Relaxed point defects in FeCr2Li3O6 (C2/m)

Each is one defect in a periodic cell, named by the atoms that it adds and removes. Nearby atoms may have rearranged, and its site needn't be the most stable one. Unless it was free, the lattice is the bulk crystal's, which may come from another functional.

One O vacancy (Cr16Fe8Li24O47, net moment 2 μB), relaxed in r2SCAN+U:
95
Lattice="-10.1261 0 -0.0054 5.063 -8.7716 0.0027 6.7511 -17.5433 9.5903" pbc="T T T"
Fe 2.521 -8.752 0.007
Cr -0.012 -7.296 0.009
Cr 2.529 -5.823 0.003
Fe -0.014 -4.368 0.005
Cr -7.591 -2.916 0.005
Cr -2.553 -2.913 0
Cr -5.075 -1.46 0.005
Cr -0.009 -1.445 0.01
O -1.685 -10.241 1.102
O 3.38 -10.237 1.094
O -4.251 -8.722 1.089
O 0.803 -8.747 1.105
O -1.717 -7.259 1.086
O 3.399 -7.251 1.094
O 0.84 -5.855 1.093
O -6.811 -4.38 1.122
O -1.755 -4.379 1.094
O -4.198 -2.871 1.117
O 0.84 -2.88 1.102
Li 6.723 -13.127 2.392
Li 1.762 -12.939 2.436
Li -0.836 -11.691 2.372
Li 4.235 -11.633 2.4
Li -3.37 -10.268 2.397
Li 1.677 -10.209 2.386
Li -0.832 -8.793 2.398
Li -5.909 -8.723 2.382
Li 1.63 -7.281 2.399
Li -6.136 -5.828 2.429
Li -0.888 -5.842 2.384
Li -3.28 -7.445 2.458
O -2.568 -14.625 3.709
O 2.502 -14.631 3.685
O 0.022 -13.139 3.68
O 5.079 -13.136 3.711
O -2.559 -11.652 3.714
O 2.512 -11.645 3.712
O -5.086 -10.24 3.706
O -0.026 -10.238 3.712
O -2.51 -8.761 3.702
O 2.549 -8.751 3.706
O -5.088 -7.261 3.68
O -0.029 -7.266 3.708
Fe 0.825 -17.528 4.802
Fe 5.894 -17.524 4.803
Cr -1.7 -16.063 4.789
Cr 3.362 -16.064 4.795
Cr 0.832 -14.599 4.77
Cr 5.89 -14.599 4.8
Fe -1.699 -13.129 4.803
Fe 3.368 -13.142 4.806
Cr -4.233 -11.677 4.799
Cr 0.832 -11.675 4.793
Cr -1.699 -10.217 4.799
Cr 3.365 -10.211 4.797
O 1.69 -19.01 5.886
O 6.754 -19.014 5.887
O -0.887 -17.519 5.884
O 4.173 -17.523 5.891
O 1.684 -16.036 5.871
O 6.755 -16.038 5.883
O -0.838 -14.624 5.867
O 4.215 -14.63 5.883
O -3.418 -13.14 5.888
O 1.644 -13.141 5.876
O -0.836 -11.651 5.881
O 4.218 -11.65 5.886
Li 0.012 -21.891 7.231
Li 5.053 -21.905 7.188
Li 2.489 -20.441 7.231
Li 7.59 -20.431 7.205
Li -0.001 -19.024 7.213
Li 5.042 -19.015 7.204
Li 2.522 -17.536 7.204
Li 7.584 -17.542 7.189
Li 0.005 -16.048 7.176
Li 5.041 -16.039 7.192
Li -2.554 -14.609 7.182
Li 2.528 -14.619 7.196
O 0.813 -23.435 8.47
O 5.902 -23.399 8.493
O 3.43 -21.925 8.465
O 8.459 -21.91 8.505
O 0.8 -20.392 8.493
O 5.887 -20.424 8.51
O -1.716 -19.011 8.504
O 3.349 -19.014 8.506
O 0.863 -17.521 8.501
O 5.916 -17.543 8.492
O -1.719 -16.029 8.486
O 3.347 -16.042 8.508
Cr 1.672 -24.836 9.531
Cr 4.21 -23.368 9.531
Fe 1.704 -21.958 9.58
Fe -0.847 -17.538 9.584
